Relaxed structures from a DFT study of the aqueous equilibrium [Co(H2O)6]²⁺ + NH3 ⇌ [Co(NH3)(H2O)5]²⁺ + H2O

They can include metastable forms and fragments. Learned potentials proposed many of the starting structures.

A dissolved species (1 Co, 12 H and 6 O atoms, charge +2, quartet), relaxed in B3LYP-D4 in a continuum of water:
19
pbc="F F F"
Co -0.067 0.063 -0.017
O -0.429 -0.628 -1.983
O 1.58 -1.252 0.189
O -1.766 1.332 -0.053
O -1.393 -1.441 0.679
O 1.192 1.568 -0.807
O 0.306 0.876 1.91
H -1.168 -1.25 -2.08
H 0.322 -1.041 -2.441
H 1.617 -1.999 -0.43
H 2.46 -0.842 0.158
H -1.579 2.278 -0.165
H -2.436 1.119 -0.723
H -1.012 -2.331 0.755
H -1.823 -1.269 1.532
H 1.994 1.259 -1.26
H 1.493 2.238 -0.171
H -0.404 0.758 2.562
H 1.114 0.56 2.344

A dissolved species (1 Co, 12 H and 6 O atoms, charge +2, quartet), relaxed in B3LYP-D4 in a continuum of water:
19
pbc="F F F"
Co 0.034 -0.039 0.045
O 0.141 1.293 1.686
O 2.05 -0.636 0.329
O 0.734 1.476 -1.259
O -0.007 -1.458 -1.532
O -0.702 -1.553 1.325
O -1.974 0.586 -0.247
H 0.684 2.088 1.554
H -0.711 1.613 2.025
H 2.532 -0.16 1.023
H 2.188 -1.579 0.518
H 0.63 2.389 -0.946
H 1.664 1.397 -1.528
H 0.521 -1.235 -2.316
H -0.886 -1.693 -1.87
H -0.638 -2.46 0.985
H -1.621 -1.449 1.621
H -2.548 -0.028 -0.733
H -2.091 1.448 -0.68

A dissolved species (1 Co, 12 H and 6 O atoms, charge +2, quartet), relaxed in B3LYP-D4 in a continuum of water:
19
pbc="F F F"
Co -0.001 0 -0.001
O 0.854 0.612 1.833
O 1.965 -0.316 -0.728
O -0.85 -0.606 -1.842
O -0.049 2.042 -0.574
O -1.969 0.303 0.729
O 0.036 -2.043 0.578
H 1.8 0.419 1.939
H 2.037 -0.86 -1.529
H -1.793 -0.403 -1.957
H 0.648 -2.267 1.298
H -2.045 0.852 1.527
H -0.627 2.257 -1.324
H -2.479 -0.501 0.917
H -0.757 -1.549 -2.057
H 2.488 0.482 -0.907
H 0.754 1.555 2.046
H -0.82 -2.423 0.836
H 0.809 2.446 -0.783

A dissolved species (1 Co, 10 H and 5 O atoms, charge +2, quartet), relaxed in B3LYP-D4 in a continuum of water:
16
pbc="F F F"
Co -0.015 -0.017 -0.156
O 0.965 1.568 0.67
O -1.125 -0.119 1.688
O 0.527 -1.933 0.268
O 0.951 -0.021 -1.984
O -1.829 0.375 -1.002
H -0.592 -0.322 2.475
H 0.832 0.768 -2.539
H -2.645 0.192 -0.507
H 0.381 -2.298 1.157
H 1.826 1.835 0.304
H 1.908 -0.192 -1.974
H 1.388 -2.268 -0.035
H 1.029 1.65 1.636
H -1.611 0.691 1.915
H -1.989 0.091 -1.918

A dissolved species (1 Co, 12 H and 6 O atoms, charge +2, quartet), relaxed in B3LYP-D4 in a continuum of water:
19
pbc="F F F"
Co 0.087 0.027 0.001
O -1.958 -0.446 -0.281
O 0.532 -0.606 -1.968
O 2.127 0.429 0.422
O -0.305 0.757 1.956
O -0.24 1.99 -0.715
O 0.5 -1.95 0.656
H -2.562 0.309 -0.373
H -2.16 -1.034 -1.028
H -0.221 -0.662 -2.579
H 0.988 -1.461 -2.037
H 2.37 1.369 0.457
H 2.769 0.018 -0.178
H 0.092 0.25 2.683
H -1.243 0.853 2.188
H -0.302 2.678 -0.032
H -1.019 2.115 -1.282
H 0.76 -2.039 1.587
H -0.215 -2.594 0.524

A dissolved species (1 Co, 12 H and 6 O atoms, charge +2, quartet), relaxed in B3LYP-D4 in a continuum of water:
19
pbc="F F F"
Co -0.017 -0.001 0.09
O 0.392 0.308 -1.964
O 0.067 -2.107 -0.16
O 2.046 0.209 0.551
O -2.092 -0.105 -0.301
O -0.206 2.087 0.398
O -0.285 -0.404 2.154
H -0.293 0.017 -2.588
H 0.611 1.218 -2.222
H 0.816 -2.553 0.269
H 0.071 -2.42 -1.079
H 2.456 -0.532 1.026
H 2.627 0.384 -0.207
H -2.486 -0.992 -0.269
H -2.39 0.284 -1.14
H -0.537 2.604 -0.355
H 0.605 2.537 0.685
H -0.306 0.381 2.726
H -1.077 -0.915 2.386

A dissolved species (1 Co, 12 H and 6 O atoms, charge +2, quartet), relaxed in B3LYP-D4 in a continuum of water:
19
pbc="F F F"
Co 0 0 -0.001
O 0.72 1.7 -1.044
O -0.718 -1.7 1.043
O -0.153 1.028 1.847
O -2.025 0.355 -0.519
O 0.152 -1.028 -1.848
O 2.025 -0.355 0.52
H 1.081 2.413 -0.492
H 0.091 2.13 -1.645
H -0.089 -2.129 1.644
H -1.079 -2.413 0.491
H -1.055 1.194 2.165
H 0.302 1.885 1.894
H -2.598 0.663 0.202
H -2.173 0.975 -1.252
H -0.306 -1.883 -1.896
H 1.054 -1.196 -2.167
H 2.171 -0.974 1.255
H 2.6 -0.665 -0.199

A dissolved species with 12 outer waters (1 Co, 36 H and 18 O atoms, charge +2, quartet), relaxed in B3LYP-D4 in a continuum of water:
55
pbc="F F F"
Co -0.094 -0.274 -0.203
O 0.129 1.317 1.205
O 2.01 -0.712 -0.061
O 0.258 1.048 -1.819
O -0.31 -1.879 -1.616
O -0.479 -1.633 1.423
O -2.199 0.147 -0.337
H 0.935 1.191 1.757
H -0.639 1.475 1.817
H 2.377 -0.199 0.697
H 2.201 -1.663 0.172
H 0.173 1.994 -1.546
H 1.158 0.939 -2.198
H 0.389 -1.944 -2.326
H -1.169 -1.778 -2.086
H -0.47 -2.566 1.1
H -1.375 -1.474 1.808
H -2.571 -0.236 -1.163
H -2.448 1.107 -0.312
O 1.641 -1.851 3.197
H 0.79 -1.759 2.707
H 1.406 -2.136 4.093
O -2.733 2.777 0.002
H -1.883 3.198 -0.283
H -3.446 3.257 -0.445
O -0.164 3.417 -0.565
H 0.12 2.889 0.213
H 0.338 4.266 -0.548
O -2.963 -0.777 2.111
H -3.765 -1.302 2.252
H -2.96 -0.514 1.161
O -2.81 -1.261 -2.617
H -3.535 -1.906 -2.621
H -2.862 -0.81 -3.475
O 2.474 -3.221 0.827
H 2.334 -2.944 1.756
H 1.634 -3.666 0.583
O -0.103 -3.978 0.091
H -0.254 -3.399 -0.694
H -0.659 -4.763 -0.021
O 2.494 0.571 2.326
H 3.237 1.025 2.75
H 2.316 -0.251 2.845
O -2.121 1.863 2.603
H -2.504 2.286 1.805
H -2.539 0.977 2.626
O 1.621 -2.089 -3.473
H 1.29 -1.995 -4.379
H 2.14 -1.269 -3.297
O 2.787 0.181 -2.5
H 3.653 0.599 -2.617
H 2.748 -0.145 -1.568
O 1.164 5.826 -0.608
H 1.121 6.298 0.239
H 2.113 5.742 -0.79

A dissolved species with 12 outer waters (27 H, 1 N and 12 O atoms, singlet), relaxed in B3LYP-D4 in a continuum of water:
40
pbc="F F F"
N -0.58 -0.606 -4.087
H 0.247 -0.097 -4.41
H -1.29 -0.504 -4.817
H -0.322 -1.596 -4.07
O -1.129 0.307 2.441
H -1.103 -0.011 3.356
H -2.078 0.556 2.265
O -3.762 1.221 -0.89
H -3.793 2.15 -1.163
H -2.886 0.883 -1.218
O -3.667 0.981 1.828
H -3.717 1.107 0.844
H -3.917 1.838 2.205
O 0.297 2.41 -1.004
H -0.302 1.655 -1.222
H 0.274 2.475 -0.024
O 3.13 1.727 1.745
H 2.177 1.962 1.859
H 3.25 0.914 2.259
O 2.868 -3.415 0.366
H 2.625 -2.594 -0.14
H 3.43 -3.108 1.093
O 0.282 -3.989 1.134
H 1.243 -3.851 0.94
H 0.24 -4.166 2.086
O 0.459 2.41 1.803
H -0.129 1.67 2.104
H 0.194 3.185 2.322
O 1.883 -1.32 -1.039
H 1.038 -1.245 -0.541
H 2.268 -0.409 -1.031
O 2.831 1.272 -1.005
H 1.95 1.712 -1.097
H 3.049 1.403 -0.054
O -1.344 0.274 -1.617
H -1.092 -0.435 -0.986
H -1.086 -0.062 -2.533
O -0.517 -1.448 0.393
H -0.687 -0.893 1.189
H -0.333 -2.363 0.715
